Relaxed crystal structures

MnO2 (P-31m), relaxed in r2SCAN:
{"group": "P-31m", "cell": {"a": 4.709, "c": 4.193}, "sites": [["Mn", "1a", 0, 0, 0], ["Mn", "2d", "1/3", "2/3", 0.5], ["O", "6k", 0.3364, 0, 0.2533]]}

Mn2RhO6 (P-31m), relaxed in r2SCAN:
{"group": "P-31m", "cell": {"a": 4.801, "c": 4.242}, "sites": [["Rh", "1a", 0, 0, 0], ["Mn", "2d", "1/3", "2/3", 0.5], ["O", "6k", 0.3449, 0, 0.2604]]}

Mn2TcO6 (P-31m), relaxed in r2SCAN:
{"group": "P-31m", "cell": {"a": 4.797, "c": 4.334}, "sites": [["Tc", "1a", 0, 0, 0], ["Mn", "2d", "1/3", "2/3", 0.5], ["O", "6k", 0.3437, 0, 0.2618]]}

Ti2TcO6 (P-31m), relaxed in r2SCAN:
{"group": "P-31m", "cell": {"a": 4.984, "c": 4.345}, "sites": [["Tc", "1a", 0, 0, 0], ["Ti", "2d", "1/3", "2/3", 0.5], ["O", "6k", 0.3361, 0, 0.2601]]}

ReSi2O6 (P-31m), relaxed in r2SCAN:
{"group": "P-31m", "cell": {"a": 4.624, "c": 4.321}, "sites": [["Re", "1a", 0, 0, 0], ["Si", "2d", "1/3", "2/3", 0.5], ["O", "6k", 0.3578, 0, 0.2775]]}

Mn2TcO6 (P-31m), relaxed in HSE06:
{"group": "P-31m", "cell": {"a": 4.785, "c": 4.329}, "sites": [["Tc", "1a", 0, 0, 0], ["Mn", "2d", "1/3", "2/3", 0.5], ["O", "6k", 0.3445, 0, 0.2636]]}
